Relaxed surfaces of ZrO2 (Pca21)

Miller indices refer to the conventional cell with roughly a = 5.3 Å, b = 5.1 Å, c = 5.1 Å. A slab's termination, or an adsorbate's site, needn't be the most stable one. Unless it was free, the lattice is the bulk crystal's, which may come from another functional.

A (111) slab (64 O and 32 Zr atoms), relaxed in r2SCAN+rVV10 with the first 40 atoms held:
96
Lattice="7.3086 0 0 0.2987 12.5186 0 0 0 26.8626" pbc="T T F"
O 1.314 1.576 11.313
O 6.604 3.969 11.252
O 5.117 7.835 11.313
O 3.1 10.228 11.252
O 3.087 4.945 11.647
O 6.891 11.205 11.647
Zr 1.267 3.697 12.076
Zr 5.071 9.956 12.076
Zr 4.802 3.769 12.176
Zr 1.297 10.029 12.176
Zr 6.907 0.698 12.258
Zr 3.402 6.957 12.258
Zr 3.134 0.771 12.359
O 5.105 1.638 12.364
Zr 6.938 7.03 12.359
O 1.6 7.898 12.364
O 5.256 5.848 12.904
O 1.751 12.107 12.904
O 2.949 2.803 13.021
O 6.752 9.062 13.021
O 0.706 5.332 13.15
O 4.51 11.592 13.15
O 0.19 2.405 13.431
O 3.993 8.664 13.431
O 3.1 6.099 14.217
O 6.903 12.358 14.217
O 5.117 3.706 14.278
O 1.612 9.965 14.278
O 3.087 0.816 14.612
O 6.891 7.075 14.612
Zr 5.071 5.827 15.041
Zr 1.566 12.086 15.041
Zr 1.297 5.899 15.142
Zr 5.101 12.159 15.142
Zr 3.402 2.828 15.223
Zr 7.206 9.087 15.223
Zr 6.938 2.9 15.324
O 1.6 3.768 15.33
Zr 3.433 9.16 15.324
O 5.404 10.027 15.33
O 0.412 9.784 7.956
O 1.396 5.712 8.347
O 2.839 1.755 8.366
O 6.468 7.499 8.363
O 5.149 11.955 8.368
O 3.208 9.082 8.502
O 6.669 2.822 8.55
Zr 1.027 8.052 8.875
O 4.915 5.56 9.026
O 1.637 11.996 9.148
Zr 4.716 1.52 9.169
Zr 1.012 1.677 9.255
Zr 6.952 4.892 9.256
Zr 4.746 7.894 9.271
Zr 3.503 11.04 9.252
Zr 7.005 11.026 9.286
Zr 3.005 5.014 9.498
O 5.278 9.909 9.932
O 6.52 0.694 10.049
O 1.432 3.712 9.964
O 2.951 7.004 10.088
O 4.18 3.174 10.229
O 0.601 9.29 10.373
O 3.714 0.223 10.518
O 0.159 6.407 10.538
O 1.806 7.92 15.85
O 5.214 1.728 15.903
O 3.265 11.188 15.996
O 0.825 1.226 16.106
O 6.657 4.877 16.062
O 4.624 7.498 16.139
O 3.869 4.708 16.358
O 0.487 10.825 16.38
O 6.975 8.344 17.159
O 5.459 12.057 17.196
O 3.08 2.305 17.297
O 1.327 5.842 17.369
O 6.932 2.78 17.519
O 3.333 9.173 17.599
Zr 1.685 7.963 17.97
Zr 1.25 1.595 18.095
Zr 5.078 1.645 18.106
Zr 5.169 7.996 18.09
Zr 3.212 4.693 18.245
Zr 7.054 4.735 18.179
Zr 3.856 11.255 18.155
Zr 7.306 11.074 18.3
O 1.938 12.072 18.258
O 3.362 6.725 18.696
O 4.923 3.729 18.795
O 6.182 6.393 18.837
O 6.793 0.623 18.891
O 5.443 9.984 18.851
O 1.477 3.747 18.979
O 1.05 9.506 19.066
O 3.899 0.47 19.193

A (210) slab (40 O and 20 Zr atoms), relaxed in r2SCAN+rVV10:
60
Lattice="5.084 0 0 0 11.4133 0 0 0 25.9194" pbc="T T F"
O 3.904 4.435 7.345
O 4.172 10.265 7.376
Zr 4.946 5.967 8
O 3.73 7.561 8.14
Zr 3.028 0.228 8.177
O 4.189 1.834 8.334
O 1.138 7.702 8.328
O 1.671 1.912 8.474
Zr 2.849 3.539 8.806
O 1.59 5.208 8.768
Zr 4.974 9.205 8.882
O 1.592 10.517 9.084
O 4.12 5.642 9.818
Zr 2.45 7.077 9.754
O 4.097 11.117 9.888
Zr 0.245 1.569 10.038
O 3.979 3.159 10.486
O 3.756 8.566 10.546
O 1.412 3.258 10.744
O 1.208 8.636 10.784
Zr 2.483 10.26 11.11
O 1.87 0.784 11.156
Zr 0.075 4.756 11.428
O 1.756 5.982 11.412
O 4.455 1.346 12.109
Zr 2.66 2.469 12.239
O 4.324 6.481 12.44
Zr 5.077 8.359 12.481
O 3.847 10.057 12.709
O 3.849 4.065 12.963
O 1.307 10.166 12.956
O 1.305 4.174 13.211
Zr 2.535 5.873 13.439
O 1.782 7.751 13.48
Zr 0.118 0.349 13.681
O 1.913 1.472 13.811
O 4.298 8.25 14.507
Zr 2.617 9.475 14.491
O 4.412 2.034 14.763
Zr 5.025 3.972 14.809
O 3.75 5.595 15.135
O 3.954 10.974 15.175
O 1.214 5.666 15.373
O 1.437 11.072 15.433
Zr 2.787 1.249 15.882
O 1.555 3.114 16.031
O 1.578 8.589 16.101
Zr 4.992 7.154 16.166
O 4.134 3.714 16.836
Zr 2.432 5.027 17.038
Zr 0.307 10.692 17.113
O 4.132 9.023 17.151
O 4.213 0.906 17.446
O 1.647 0.984 17.585
O 3.68 6.53 17.592
Zr 0.486 2.59 17.742
O 1.188 6.671 17.779
Zr 2.404 8.264 17.919
O 1.63 3.966 18.543
O 1.362 9.796 18.574

A (110) slab (24 O and 12 Zr atoms), relaxed in r2SCAN+rVV10:
36
Lattice="5.084 0 0 0 7.3086 0 0 0 24.539" pbc="T T F"
O 3.894 4.825 7.541
O 1.667 0.416 7.564
O 1.261 4.935 7.729
Zr 0 3.232 7.98
Zr 0.09 6.604 8.012
O 4.253 1.314 8.075
O 1.821 2.831 8.859
Zr 2.534 0.978 9.308
Zr 2.567 4.807 9.292
O 3.828 6.506 9.64
O 4.356 3.624 9.755
O 1.267 6.562 9.761
O 3.836 1.344 11.136
O 1.286 1.447 11.239
O 1.843 4.212 11.172
Zr 5.077 6.932 11.465
Zr 0.031 3.111 11.632
O 4.386 5.091 12.029
O 1.844 6.618 12.51
Zr 2.573 1.29 12.907
Zr 2.535 4.778 13.074
O 3.828 2.954 13.3
O 4.385 0.189 13.367
O 1.294 3.057 13.403
O 1.814 0.777 14.784
O 3.809 5.147 14.778
O 1.286 5.204 14.899
Zr 5.076 3.423 15.231
Zr 0.025 6.902 15.247
O 4.363 1.57 15.68
O 1.711 3.087 16.464
Zr 2.632 5.106 16.527
Zr 2.542 1.169 16.559
O 3.803 6.775 16.81
O 4.209 3.985 16.975
O 1.352 6.884 16.998
